Relaxed structures: R-3m NiBr2(0001) on P212121 ZnO2H2(010)

7 cells of NiBr2(0001) on 2 of ZnO2H2(010), with [1-540] along [100]; the film is strained by +1.1% and −1.1% in the plane and +0.0% along its normal. The learned potential PET-MAD placed the film on the substrate, for up to three pairs of terminations. DFT then relaxed up to 6 Å on each side of the interface, with the rest of the substrate held and the rest of the film rigid, and the same atoms of each slab alone.

The interface (42 Br, 64 H, 21 Ni, 64 O and 32 Zn atoms), relaxed in r2SCAN+rVV10:
223
Lattice="-9.5306 0 0 -4.7653 -8.4403 0 0 0 50.4" pbc="T T F"
O -8.974 -0.669 6.842
O -4.208 -0.669 6.842
H -9.71 -1.398 6.884
H -4.944 -1.398 6.884
H -8.804 -5.257 7.171
H -4.039 -5.257 7.171
O -6.123 -2.288 7.151
O -1.358 -2.288 7.151
Zn -9.771 -7.577 7.435
Zn -5.005 -7.577 7.435
O -8.816 -5.956 7.833
O -4.05 -5.956 7.833
H -10.597 -2.879 7.863
H -5.832 -2.879 7.863
Zn -7.454 -1.199 7.898
Zn -2.689 -1.199 7.898
H -12.086 -7.011 8.046
H -7.32 -7.011 8.046
O -11.467 -7.733 8.266
O -6.702 -7.733 8.266
O -10.037 -3.524 9.518
O -5.272 -3.524 9.518
Zn -9.183 -5.226 9.649
Zn -4.417 -5.226 9.649
H -9.331 -2.835 9.578
H -4.565 -2.835 9.578
O -7.947 -1.854 9.715
O -3.182 -1.854 9.715
H -10.789 -7.151 9.778
H -6.024 -7.151 9.778
O -10.351 -6.575 10.446
O -5.586 -6.575 10.446
H -8.306 -1.232 10.383
H -3.541 -1.232 10.383
Zn -6.802 -3.125 10.649
Zn -2.037 -3.125 10.649
H -11.701 -5.552 10.695
H -6.935 -5.552 10.695
O -7.661 -4.893 10.808
O -2.896 -4.893 10.808
O -8.987 -0.689 11.98
O -4.222 -0.689 11.98
Zn -9.875 -7.394 12.136
Zn -5.109 -7.394 12.136
H -9.71 -1.362 12.103
H -4.945 -1.362 12.103
H -8.315 -5.497 12.279
H -3.55 -5.497 12.279
O -6.285 -2.345 12.347
O -1.52 -2.345 12.347
O -8.668 -6.095 12.99
O -3.903 -6.095 12.99
H -10.698 -2.943 13.058
H -5.933 -2.943 13.058
H -12.092 -7.078 13.234
H -7.327 -7.078 13.234
Zn -7.492 -1.046 13.201
Zn -2.727 -1.046 13.201
O -11.37 -7.751 13.357
O -6.605 -7.751 13.357
O -10.074 -3.531 14.51
O -5.309 -3.531 14.51
H -9.351 -2.858 14.632
H -4.586 -2.858 14.632
Zn -9.187 -5.266 14.665
Zn -4.421 -5.266 14.665
H -10.746 -7.163 14.808
H -5.981 -7.163 14.808
O -8.011 -1.875 14.876
O -3.245 -1.875 14.876
O -10.393 -6.565 15.519
O -5.628 -6.565 15.519
H -8.363 -1.277 15.587
H -3.598 -1.277 15.587
Zn -6.804 -3.174 15.73
Zn -2.039 -3.174 15.73
H -11.734 -5.582 15.763
H -6.969 -5.582 15.763
O -7.691 -4.909 15.886
O -2.926 -4.909 15.886
O -8.987 -0.689 17.039
O -4.222 -0.689 17.039
Zn -9.875 -7.394 17.194
Zn -5.109 -7.394 17.194
H -9.71 -1.362 17.162
H -4.945 -1.362 17.162
H -8.315 -5.497 17.338
H -3.55 -5.497 17.338
O -6.285 -2.345 17.405
O -1.52 -2.345 17.405
O -8.668 -6.095 18.049
O -3.903 -6.095 18.049
H -10.698 -2.943 18.116
H -5.933 -2.943 18.116
H -12.092 -7.078 18.292
H -7.327 -7.078 18.292
Zn -7.492 -1.046 18.26
Zn -2.727 -1.046 18.26
O -11.37 -7.751 18.415
O -6.605 -7.751 18.415
O -10.074 -3.531 19.568
O -5.309 -3.531 19.568
Zn -9.187 -5.266 19.724
Zn -4.421 -5.266 19.724
H -9.351 -2.858 19.691
H -4.586 -2.858 19.691
H -10.746 -7.163 19.867
H -5.981 -7.163 19.867
O -8.011 -1.875 19.934
O -3.245 -1.875 19.934
O -10.393 -6.565 20.578
O -5.628 -6.565 20.578
H -8.363 -1.277 20.645
H -3.598 -1.277 20.645
H -11.734 -5.582 20.821
H -6.969 -5.582 20.821
Zn -6.804 -3.174 20.789
Zn -2.039 -3.174 20.789
O -7.687 -4.903 20.929
O -2.921 -4.903 20.93
O -9 -0.672 22.148
O -4.269 -0.683 22.119
H -9.728 -1.328 22.243
H -4.984 -1.349 22.238
Zn -9.903 -7.358 22.277
Zn -5.106 -7.343 22.276
H -8.378 -5.458 22.477
H -3.59 -5.441 22.481
O -6.351 -2.387 22.513
O -1.586 -2.375 22.502
O -8.745 -6.064 23.155
O -3.96 -6.043 23.161
H -5.926 -2.957 23.192
H -10.664 -2.935 23.17
H -7.354 -7.043 23.337
Zn -7.499 -1.03 23.336
Zn -2.739 -0.991 23.273
O -11.408 -7.76 23.437
O -6.645 -7.728 23.401
H -12.12 -7.078 23.369
O -9.95 -3.479 24.697
O -5.225 -3.49 24.757
Zn -9.232 -5.393 24.94
H -9.302 -2.773 24.896
H -4.594 -2.769 24.939
H -5.992 -7.153 25.03
Zn -4.442 -5.376 24.959
H -10.829 -7.133 25.071
O -3.102 -1.692 25.091
O -7.844 -1.747 25.163
Zn -2.105 -3.262 25.539
O -5.673 -6.574 25.743
Zn -6.883 -3.336 25.685
O -10.509 -6.52 25.754
H -7.955 -1.057 25.829
H -3.138 -0.999 25.761
H -6.918 -5.678 25.927
H -11.672 -5.594 25.931
O -7.671 -4.984 25.975
O -2.879 -4.871 25.961
Br -10.868 -8.272 28.515
Br -7.469 -7.072 28.522
Br -10.17 -4.63 28.502
Br -6.739 -3.387 28.51
Br -3.367 -2.239 28.486
Br -9.512 -1.027 28.477
Br -4.07 -5.875 28.565
Ni -12.913 -7.856 29.943
Ni -9.499 -6.654 29.913
Ni -6.089 -5.481 29.938
Ni -2.699 -4.265 29.92
Ni -8.846 -3.025 29.917
Ni -5.425 -1.802 29.95
Ni -2.03 -0.609 29.929
Br -8.145 -5.027 31.324
Br -4.746 -3.833 31.349
Br -10.88 -2.627 31.334
Br -5.438 -7.472 31.37
Br -11.543 -6.25 31.351
Br -7.482 -1.427 31.353
Br -4.071 -0.218 31.358
Br -12.894 -7.882 34.628
Br -9.49 -6.677 34.628
Br -6.087 -5.471 34.628
Br -2.683 -4.265 34.628
Br -8.81 -3.059 34.628
Br -5.406 -1.853 34.628
Br -2.002 -0.648 34.628
Ni -5.406 -7.48 36.047
Ni -11.533 -6.275 36.047
Ni -8.129 -5.069 36.047
Ni -4.725 -3.863 36.047
Ni -10.852 -2.657 36.047
Ni -7.448 -1.452 36.047
Ni -4.044 -0.246 36.047
Br -10.852 -8.284 37.466
Br -7.448 -7.078 37.466
Br -4.044 -5.873 37.466
Br -10.171 -4.667 37.466
Br -6.767 -3.461 37.466
Br -3.364 -2.255 37.466
Br -9.49 -1.05 37.466
Br -5.406 -7.48 40.699
Br -11.533 -6.275 40.699
Br -8.129 -5.069 40.699
Br -4.725 -3.863 40.699
Br -10.852 -2.657 40.699
Br -7.448 -1.452 40.699
Br -4.044 -0.246 40.699
Ni -10.852 -8.284 42.118
Ni -7.448 -7.078 42.118
Ni -4.044 -5.873 42.118
Ni -10.171 -4.667 42.118
Ni -6.767 -3.461 42.118
Ni -3.364 -2.255 42.118
Ni -9.49 -1.05 42.118
Br -12.894 -7.882 43.537
Br -9.49 -6.677 43.537
Br -6.087 -5.471 43.537
Br -2.683 -4.265 43.537
Br -8.81 -3.059 43.537
Br -5.406 -1.853 43.537
Br -2.002 -0.648 43.537

The strained slab of R-3m NiBr2(0001) alone (42 Br and 21 Ni atoms), relaxed in r2SCAN+rVV10:
63
Lattice="-9.5306 0 0 -4.7653 -8.4403 0 0 0 28" pbc="T T F"
Br -10.878 -8.269 6.51
Br -7.474 -7.063 6.51
Br -4.071 -5.857 6.51
Br -10.197 -4.651 6.51
Br -6.794 -3.446 6.51
Br -3.39 -2.24 6.51
Br -9.517 -1.034 6.51
Ni -12.921 -7.867 7.929
Ni -9.517 -6.661 7.929
Ni -6.113 -5.455 7.929
Ni -2.709 -4.25 7.929
Ni -8.836 -3.044 7.929
Ni -5.432 -1.838 7.929
Ni -2.028 -0.632 7.929
Br -5.432 -7.465 9.348
Br -11.559 -6.259 9.348
Br -8.155 -5.053 9.348
Br -4.751 -3.848 9.348
Br -10.878 -2.642 9.348
Br -7.474 -1.436 9.348
Br -4.071 -0.23 9.348
Br -12.921 -7.867 12.581
Br -9.517 -6.661 12.581
Br -6.113 -5.455 12.581
Br -2.709 -4.25 12.581
Br -8.836 -3.044 12.581
Br -5.432 -1.838 12.581
Br -2.028 -0.632 12.581
Ni -5.432 -7.465 14
Ni -11.559 -6.259 14
Ni -8.155 -5.053 14
Ni -4.751 -3.848 14
Ni -10.878 -2.642 14
Ni -7.474 -1.436 14
Ni -4.071 -0.23 14
Br -10.878 -8.269 15.419
Br -7.474 -7.063 15.419
Br -4.071 -5.857 15.419
Br -10.197 -4.651 15.419
Br -6.794 -3.446 15.419
Br -3.39 -2.24 15.419
Br -9.517 -1.034 15.419
Br -5.432 -7.465 18.652
Br -11.559 -6.259 18.652
Br -8.155 -5.053 18.652
Br -4.751 -3.848 18.652
Br -10.878 -2.642 18.652
Br -7.474 -1.436 18.652
Br -4.071 -0.23 18.652
Ni -10.878 -8.269 20.071
Ni -7.474 -7.063 20.071
Ni -4.071 -5.857 20.071
Ni -10.197 -4.651 20.071
Ni -6.794 -3.446 20.071
Ni -3.39 -2.24 20.071
Ni -9.517 -1.034 20.071
Br -12.921 -7.867 21.49
Br -9.517 -6.661 21.49
Br -6.113 -5.455 21.49
Br -2.709 -4.25 21.49
Br -8.836 -3.044 21.49
Br -5.432 -1.838 21.49
Br -2.028 -0.632 21.49
